Relaxed structures: amorphous Ta80Si9Zr6Hf5 oxide

A learned potential made each cell by melting and quenching, and DFT then relaxed it at 0 K.

A cell of the glass, with its volume free (HfO72Si3Ta24Zr2), relaxed in r2SCAN+rVV10:
102
Lattice="11.1361 0 0 0 11.1361 0 0 0 11.1361" pbc="T T T"
Ta 8.333 9.798 0.097
Ta 6.053 0.842 0.319
Ta 1.087 2.891 0.418
Si 3.821 6.439 0.435
Si 9.152 1.975 0.524
Ta 0.532 6.535 0.701
Ta 2.572 11.005 0.81
O 8.266 0.663 0.901
O 8.35 3.304 1.035
O 7.217 6.091 1.048
O 4.271 7.935 0.953
O 9.916 5.915 1.11
O 10.649 2.156 1.17
O 6.447 9.84 1.216
O 1.057 4.674 1.33
O 2.613 2.791 1.629
O 8.954 9.003 1.69
O 3.715 5.452 1.754
Ta 8.461 4.97 1.906
O 6.022 1.294 2.097
O 0.909 7.576 2.144
O 3.959 10.352 2.247
Ta 5.198 8.935 2.264
O 1.809 0.173 2.471
Ta 2.592 4.324 2.777
O 5.526 7.213 3.162
O 9.752 4.707 3.368
O 7.158 4.848 3.369
Ta 9.055 9.029 3.598
O 10.893 9.253 3.59
O 8.284 7.292 3.705
O 8.077 10.602 3.703
O 1.597 5.77 3.781
O 2.711 8.902 3.808
Zr 6.483 0.696 3.992
O 1.084 3.371 4.013
O 3.898 3.789 4.01
Ta 1.131 7.94 4.144
O 5.601 9.581 4.119
Ta 3.056 10.88 4.128
O 4.435 0.957 4.191
Ta 6.645 6.36 4.333
O 7.535 2.244 4.562
Ta 11.067 4.996 4.664
O 10.757 6.835 4.839
O 1.775 0.844 4.994
O 10 3.095 5.412
O 5.299 5.617 5.444
Ta 0.813 2.3 5.684
Si 8.36 2.93 5.754
O 2.09 7.215 5.805
O 6.841 7.842 5.757
O 9.126 9.185 5.762
O 0.8 9.303 5.751
Ta 4.227 4.102 5.874
O 3.762 10.147 5.861
Ta 5.413 9.291 6.119
O 6.339 11.11 6.093
O 10.623 0.794 6.158
O 7.807 4.399 6.164
O 2.623 3.021 6.33
O 0.692 4.491 6.382
Ta 10.643 10.105 6.731
O 5.378 3.079 6.84
O 9.264 6.42 6.951
O 8.116 1.927 7.092
O 3.426 5.242 7.214
O 4.436 8 7.227
Ta 8.328 8.019 7.243
Ta 2.718 7.158 7.476
O 0.771 2.334 7.685
O 6.759 9.422 7.737
Ta 7.128 0.195 7.897
Ta 8.392 5.035 8.02
O 8.978 11.012 7.997
O 9.681 3.725 8.087
Ta 1.818 4.086 8.069
O 9.966 8.691 8.11
Zr 10.013 1.723 8.225
O 7.163 6.847 8.205
O 0.363 10.76 8.376
O 5.632 1.229 8.468
O 1.49 5.881 8.457
O 1.79 8.489 8.459
O 6.584 4.415 8.779
Ta 5.301 3.05 8.871
O 3.476 3.397 8.99
Ta 0.411 9.215 9.619
O 8.611 5.467 9.848
O 0.992 3.677 9.872
O 7.111 10.994 9.991
O 9.404 1.923 10.073
Hf 6.897 6.431 10.255
O 11.017 7.558 10.375
O 7.658 8.298 10.382
O 4.903 6.006 10.461
O 10.019 10.098 10.517
O 5.863 2.543 10.684
O 1.771 1.224 10.904
O 2.314 6.522 11.01
O 1.665 9.643 11.03
O 4.316 0.219 11.114

A cell of the glass, with its volume free (Hf2O72Si2Ta24Zr2), relaxed in r2SCAN+rVV10:
102
Lattice="11.4052 0 0 0 11.4052 0 0 0 11.4052" pbc="T T T"
Ta 5.238 0.629 0.038
O 5.086 2.448 0
O 11.306 4.831 0.002
O 0.141 10.896 0.154
Ta 3.222 6.228 0.425
O 10.598 8.034 0.607
O 2.459 9.488 0.621
O 10.812 2.057 0.752
O 2.544 4.564 0.762
O 7.466 7.238 0.819
Ta 0.928 3.327 0.937
O 7.238 1.49 1.012
O 4.995 6.616 1.006
O 8.627 3.626 1.134
Ta 10.26 9.784 1.154
Hf 6.441 3.38 1.313
Ta 9.124 1.755 1.51
O 5.074 11.285 1.708
O 9.564 6.017 1.812
O 2.428 7.087 1.994
O 2.118 2.296 2.063
O 9.348 11.31 2.099
Ta 2.061 8.892 2.322
O 11.316 4.035 2.503
Ta 7.3 8.016 2.455
O 0.304 9.542 2.46
O 4.867 3.156 2.595
O 5.806 9.007 2.624
O 8.868 9.057 2.603
Ta 9.493 4.422 2.84
O 7.273 4.384 3.074
O 9.298 2.383 3.246
O 3.289 9.763 3.332
Ta 3.349 2.614 3.511
Ta 5.107 10.704 3.596
O 6.97 11.189 3.762
O 4.145 0.852 3.984
O 2.837 4.397 4.041
O 7.411 6.946 3.992
Ta 8.829 10.768 4.178
O 10.646 11.297 4.263
O 9.314 5.23 4.542
O 11.109 7.587 4.631
O 1.581 2.388 4.759
Ta 6.974 5.124 4.849
O 5.273 5.337 5.104
Zr 9.25 7.28 5.199
O 8.667 9.224 5.173
O 5.045 9.661 5.283
Zr 0.138 1.167 5.469
O 2.399 7.849 5.455
O 3.98 2.758 5.617
O 8.623 0.469 5.756
O 7.458 3.479 5.828
Ta 2.081 4.106 5.783
O 0.711 5.359 5.831
O 1.762 11.322 5.857
O 10.429 2.848 6.002
Ta 0.693 7.27 6.24
Ta 3.862 8.658 6.359
O 7.731 6.267 6.456
O 6.255 0.846 6.715
O 3.244 5.076 6.828
O 0.29 9.061 6.906
Ta 5.071 2.273 7.009
Ta 8.943 3.227 6.962
O 10.128 6.929 6.99
Si 7.785 0.46 7.134
O 11.105 0.358 7.285
O 4.702 7.365 7.329
O 1.544 2.932 7.417
Ta 1.179 10.612 7.446
O 3.098 9.787 7.582
O 5.686 3.796 7.825
O 8.388 1.745 7.98
O 1.552 7.015 8.03
O 7.8 10.555 8.022
O 9.27 4.598 8.152
Hf 4.609 5.499 8.217
O 3.973 1.562 8.333
Ta 8.521 6.447 8.252
O 6.617 6.124 8.821
O 8.507 8.243 8.759
Ta 2.409 2.523 9.008
O 1.646 0.376 9.054
O 3.33 4.074 9.207
Si 1.05 7.558 9.45
O 1.22 9.238 9.499
O 10.945 7.038 9.713
Ta 7.615 9.698 9.746
O 4.394 6.278 10.107
O 6.338 8.456 10.248
O 6.433 11.187 10.245
O 8.573 6.045 10.292
O 1.452 2.54 10.647
Ta 1.764 10.698 10.646
O 1.951 7.056 10.688
Ta 6.285 6.486 10.815
O 3.459 0.197 10.879
O 8.903 9.948 11.106
O 6.479 4.702 11.281
Ta 10.13 6.259 11.344

A cell of the glass, with its volume free (HfO72Si3Ta24Zr2), relaxed in r2SCAN+rVV10:
102
Lattice="11.1393 0 0 0 11.1393 0 0 0 11.1393" pbc="T T T"
O 3.779 4.503 0.009
O 5.66 6.639 0.012
O 10.296 3.084 0.108
O 2.234 7.019 0.135
Ta 5.659 4.72 0.221
O 7.13 8.504 0.337
O 1.551 9.827 0.318
Ta 1.907 0.596 0.416
O 10.931 0.641 0.413
O 5.93 2.687 0.358
Ta 9.486 4.785 0.565
O 10.103 6.671 0.557
O 7.673 4.585 0.831
O 1.142 4.734 1.001
O 4.176 8.772 1.196
O 9.035 10.102 1.161
O 8.309 1.576 1.509
O 1.561 2.404 1.5
O 3.224 0.231 1.733
Ta 5.878 8.409 1.783
Ta 1.851 6.375 2.009
Ta 9.761 0.455 2.219
Ta 6.818 2.586 2.164
O 5.633 4.34 2.267
O 10 4.434 2.375
O 1.329 8.064 2.519
O 3.57 6.165 2.597
Ta 0.494 3.527 2.748
O 0.356 10.699 2.711
O 5.687 1.378 2.901
O 6.04 6.951 2.868
O 10.519 2.007 2.996
O 5.979 9.829 3.044
O 1.005 5.403 3.379
Hf 4.212 11.115 3.415
O 7.753 3.172 3.709
O 8.749 10.913 3.694
Ta 5.006 5.531 3.833
Ta 1.067 9.455 3.856
O 2.918 9.681 4.039
O 3.051 1.343 4.24
O 3.856 4.063 4.441
O 10.806 8.175 4.468
O 1.05 3.228 4.589
O 6.507 5.043 4.844
Ta 7.384 10.191 4.833
O 9.314 5.766 4.926
O 7.491 8.456 4.899
Ta 8.212 4.295 5.212
O 4.512 6.62 5.346
O 5.65 0.032 5.43
Ta 2.919 2.776 5.404
O 0.603 10.364 5.5
O 9.638 2.977 5.587
Ta 10.582 6.952 5.822
O 1.286 6.948 6.268
O 1.258 1.634 6.444
O 4.286 2.054 6.499
O 8.246 10.54 6.492
Ta 0.053 3.228 6.551
Si 1.034 0.061 6.792
Si 5.539 1.035 6.764
O 2.031 4.022 6.776
O 10.928 5.111 6.938
Si 4.568 7.1 6.875
O 4.29 8.7 6.875
O 6.887 1.91 6.973
O 7.815 4.386 7.081
O 9.813 7.962 7.201
O 2.531 10.811 7.233
Ta 1.654 5.709 7.784
O 3.44 6.3 7.754
O 5.916 6.936 7.784
O 11.057 10.937 7.933
Zr 9.356 9.828 7.957
O 5.187 0.089 8.099
O 10.649 2.566 8.211
Ta 3.744 9.849 8.258
Ta 7.108 3.264 8.453
O 5.397 2.499 8.913
O 0.551 6.801 8.927
O 2.317 8.773 8.985
O 7.322 9.28 9.007
O 1.718 4.477 9.335
O 8.128 6.85 9.4
O 8.413 2.569 9.519
Ta 6.435 7.579 9.502
O 9.067 0.196 9.581
O 6.376 4.681 9.595
O 4.714 8.675 9.677
O 9.743 5.062 9.807
Ta 10.032 6.976 9.819
Ta 10.288 1.749 9.94
O 9.675 8.882 9.868
O 1.196 1.876 10.036
O 3.397 10.881 10.118
Zr 5.032 1.163 10.256
Ta 8.051 10.122 10.736
Ta 2.882 8.682 10.804
Ta 2.129 3.556 10.895
O 3.353 2.021 11.015
O 6.507 11.136 11.022

A cell of the glass, with its volume free (Hf2O72Si3Ta24Zr), relaxed in r2SCAN+rVV10:
102
Lattice="11.2375 0 0 0 11.2375 0 0 0 11.2375" pbc="T T T"
O 8.393 10.825 0.005
Ta 10.361 10.57 0.068
O 7.228 3.298 0.222
Ta 2.277 3.896 0.208
O 7.438 7.996 0.303
O 2.39 7.803 0.579
O 10.999 6.795 0.694
O 1.174 10.785 0.765
Ta 9.211 7.475 0.884
O 10.312 0.818 1.317
O 9.561 3.716 1.276
O 3.049 5.293 1.278
O 6.1 5.789 1.325
Ta 4.484 8.528 1.411
Ta 11.032 2.534 1.634
O 0.866 4.317 1.56
O 9.855 9.251 1.635
O 5.929 9.732 1.551
O 1.647 1.891 1.947
Hf 1.3 6.315 1.861
O 3.09 9.757 1.858
O 3.965 0.951 2.192
O 4.975 3.575 2.278
Ta 2.219 0.16 2.483
O 8.763 6.757 2.493
O 4.518 7.342 2.796
Ta 5.103 5.429 2.916
Si 4.681 2.146 3.006
O 6.179 1.59 3.3
O 1.666 7.54 3.405
O 0.452 10.66 3.411
O 8.687 0.639 3.465
O 10.866 2.587 3.495
O 0.032 5.692 3.646
Hf 9.538 10.107 3.565
O 7.892 9.085 3.909
O 6.542 5.739 3.98
O 8.618 3.493 4.069
O 3.78 2.486 4.29
O 3.758 5.137 4.335
Ta 7.655 1.926 4.379
Zr 8.019 7.164 4.394
O 2.601 11.204 4.359
O 10.159 8.19 4.523
Ta 10.454 4.12 4.55
Ta 0.49 7.269 4.852
O 1.245 3.758 5.066
Ta 1.047 10.643 5.332
O 9.266 5.757 5.372
Ta 3.01 3.798 5.471
O 10.284 10.83 5.482
O 1.308 8.856 5.743
O 6.449 2.611 5.817
O 7.933 0.692 5.941
O 6.967 7.422 6.147
O 10.18 3.615 6.291
O 0.52 6.157 6.422
O 1.585 0.476 6.791
O 3.44 2.43 6.824
O 2.841 5.022 7.081
Ta 9.219 11.151 7.208
Ta 9.435 5.198 7.262
O 5.301 0.099 7.35
Ta 6.49 1.491 7.354
O 8.09 9.582 7.462
O 4.807 8.808 7.557
Si 2.466 1.517 7.709
O 10.281 1.451 7.651
Ta 6.652 8.367 7.675
O 7.939 4.513 7.819
O 10.629 9.852 7.834
O 9.58 7.006 8.034
Ta 1.402 5.49 8.163
O 7.918 0.806 8.415
O 1.432 2.513 8.469
O 10.997 4.517 8.471
O 3.269 0.63 8.802
O 5.751 2.543 8.76
O 1.018 7.222 8.794
Ta 4.29 10.218 8.788
Ta 10.659 8.323 8.86
O 6.811 7.077 8.985
O 2.66 9.29 9.082
Ta 10.876 2.394 9.193
O 6.192 9.833 9.444
O 2.092 4.922 9.906
O 10.643 0.619 9.968
O 9.35 3.255 9.97
O 5.526 4.836 10.158
O 9.497 8.676 10.309
O 0.449 9.371 10.301
Ta 5.594 2.978 10.552
Ta 6.413 6.449 10.801
O 4.121 10.15 10.832
O 0.628 2.756 10.937
O 8.416 5.662 11.033
O 4.889 7.589 11.043
Ta 2.245 9.469 10.996
O 5.947 1.025 11.056
O 3.767 2.794 11.105
Si 8.649 4.029 11.225
Ta 6.58 10.552 11.168

A cell of the glass, with its volume free (HfO72Si3Ta24Zr2), relaxed in r2SCAN+rVV10:
102
Lattice="11.6292 0 0 0 11.6292 0 0 0 11.6292" pbc="T T T"
O 3.333 0.691 0.128
O 3.197 4.815 0.058
Ta 5.212 4.411 0.204
O 7.166 7.569 0.219
O 10.07 10.992 0.187
O 8.084 0.732 0.501
O 2.067 7.579 0.547
Ta 8.58 2.631 0.589
O 9.737 4.247 0.627
Si 11.187 0.398 0.657
O 10.525 1.919 0.671
O 7.055 5.003 0.785
Ta 9.182 8.331 0.835
O 5.11 2.727 1.027
Ta 11.556 3.863 1.01
O 11.029 8.468 1.25
O 0.558 5.654 1.287
O 4.866 5.848 1.557
Ta 4.205 1.108 1.732
Hf 2.827 6.146 1.782
O 8.104 9.673 1.78
O 5.781 0.223 1.97
O 0.263 11.502 2.038
Ta 6.863 6.478 2.153
O 8.651 7.098 2.206
O 7.84 2.747 2.311
Ta 7.632 11.364 2.375
O 0.6 2.934 2.468
O 3.072 11.251 2.678
O 9.306 0.38 2.957
O 3.414 2.216 2.977
O 2.49 4.716 3.126
O 3.336 7.523 3.142
O 5.994 7.716 3.337
O 7.136 5.201 3.433
Ta 1.426 11.174 3.485
O 9.837 4.277 3.715
Ta 1.922 3.095 3.925
Ta 8.03 3.533 4.093
O 7.172 11.236 4.141
O 1.436 1.132 4.377
O 6.096 2.942 4.44
O 9.346 9.746 4.495
O 0.526 6.717 4.621
O 9.566 6.721 4.628
Ta 4.527 7.494 4.597
O 1.199 9.622 4.601
Ta 9.053 0.07 4.943
O 8.62 1.982 4.922
Ta 10.922 5.292 4.899
O 4.832 5.676 4.956
O 0.613 3.939 5.053
O 3.227 3.18 5.423
Ta 4.919 3.862 5.489
Ta 9.285 8.257 5.572
O 2.941 7.608 5.724
O 7.973 4.399 5.913
Ta 1.163 8.097 5.878
O 10.594 0.336 5.954
O 5.302 8.711 5.951
O 10.839 8.444 6.526
O 7.803 7.717 6.584
O 8.219 11.377 6.665
O 10.443 5.062 6.751
O 5.316 3.592 7.279
O 0.904 6.644 7.331
O 1.625 9.249 7.422
Ta 6.217 8.23 7.546
Ta 8.773 4.21 7.603
O 5.466 6.419 7.584
O 9.303 2.488 7.826
Zr 9.599 0.463 7.855
Ta 0.064 5.452 8.452
O 7.196 9.562 8.454
O 1.081 3.936 8.564
O 11.269 11.07 8.555
O 7.289 4.647 8.652
Ta 5.207 4.941 8.682
O 3.305 5.191 8.8
Ta 0.99 9.957 8.983
O 9.784 5.15 9.093
O 7.666 7.244 9.321
O 5.207 8.39 9.334
O 8.808 0.219 9.647
O 2.434 10.971 9.649
O 2.488 1.98 9.667
Ta 2.546 3.858 10
O 4.564 3.502 10.115
O 0.595 6.037 10.155
O 0.391 8.69 10.225
Ta 6.794 8.817 10.261
O 5.823 5.645 10.383
Zr 8.087 5.711 10.502
Si 2.247 0.668 10.57
O 7.744 3.317 10.763
O 8.822 9.322 10.766
O 6.856 10.564 11.021
Si 8.526 11.049 11.013
O 0.761 0.518 11.192
O 1.007 3.496 11.206
O 9.799 6.837 11.32
Ta 0.327 7.324 11.613

A cell of the glass, with its volume free (Hf2O72Si2Ta24Zr2), relaxed in r2SCAN+rVV10:
102
Lattice="11.1324 0 0 0 11.1324 0 0 0 11.1324" pbc="T T T"
O 5.709 2.636 0.044
O 6.484 5.091 -0.001
Ta 10.381 7.061 0.008
O 0.104 10.973 0.187
Zr 8.867 4.039 0.347
Ta 3.736 10.576 0.3
O 5.737 0.102 0.536
Ta 0.764 1.563 0.506
O 6.982 8.462 0.625
O 8.618 10.824 0.553
O 10.712 5.202 0.651
O 4.86 6.728 0.731
O 2.461 0.79 0.804
O 1.796 3.261 1.147
Ta 6.877 6.606 1.068
O 8.137 2.291 1.34
O 10.607 8.071 1.498
Ta 6.047 1.935 1.751
O 3.929 9.976 2.045
O 10.747 1.551 2.078
O 3.86 4.486 2.12
O 8.114 5.278 2.057
O 1.997 6.673 2.069
Ta 9.086 0.719 2.245
O 4.207 1.982 2.227
Si 3.024 3.149 2.27
Hf 3.981 6.371 2.607
O 6.876 0.431 2.842
O 6.394 3.387 2.919
O 6.093 6.354 2.912
Ta 0.77 7.683 2.993
O 1.443 9.4 3.123
O 9.75 10.361 3.283
O 2.062 2.954 3.534
O 10.219 6.702 3.521
Ta 7.21 4.909 3.848
Ta 3.25 9.962 3.841
O 3.66 7.98 3.852
O 8.867 1.442 4.035
O 2.521 0.528 4.163
Si 6.427 0.02 4.403
O 8.826 4.021 4.428
O 5.051 10.344 4.449
O 3.649 5.654 4.546
O 1.137 7.233 4.829
O 0.018 1.267 4.976
O 7.847 6.425 4.968
O 6.106 1.449 5.141
O 7.634 10.4 5.131
Ta 1.886 2.052 5.194
Ta 9.6 6.959 5.229
Ta 9.548 10.755 5.171
Ta 9.815 2.668 5.347
O 0.392 3.688 5.287
O 6.127 4.342 5.392
O 3.662 2.86 5.454
O 9.519 8.769 5.478
Ta 2.975 7.011 5.566
O 2.632 9.224 5.635
Ta 5.375 2.8 6.15
O 8.985 1.143 6.422
O 11.038 10.409 6.39
O 2.447 0.63 6.613
O 10.393 5.924 6.613
O 4.466 7.511 6.689
O 2.079 5.694 6.807
Ta 0.582 4.614 7.064
Ta 1.575 9.948 7.069
O 1.615 2.82 7.225
O 9.81 3.328 7.18
O 6.688 2.544 7.651
O 0.998 8.271 7.71
O 4.284 2.101 7.751
Hf 8.586 2.042 8.308
O 3.227 9.353 8.29
Ta 2.473 1.478 8.44
Ta 4.858 8.286 8.392
O 6.2 9.59 8.488
O 1.411 11.07 8.753
O 0.423 4.571 8.939
O 9.794 0.613 9.036
O 5.131 4.034 9.124
O 5.9 6.798 9.114
Ta 5.545 2.103 9.342
O 3.525 7.019 9.381
O 7.004 0.825 9.456
Zr 1.866 8.159 9.537
O 8.363 3.426 9.716
O 8.339 9.308 9.668
O 3.987 0.891 9.766
O 1.636 2.432 9.896
O 10.815 8.607 9.987
Ta 4.796 5.591 10.13
Ta 9.826 10.325 10.2
O 1.021 6.501 10.449
O 4.868 9.239 10.417
Ta 6.683 9.963 10.441
O 2.991 4.814 10.54
Ta 1.16 4.441 10.683
O 10.666 2.963 11.019
O 8.615 6.433 10.984
O 2.354 9.393 11.003
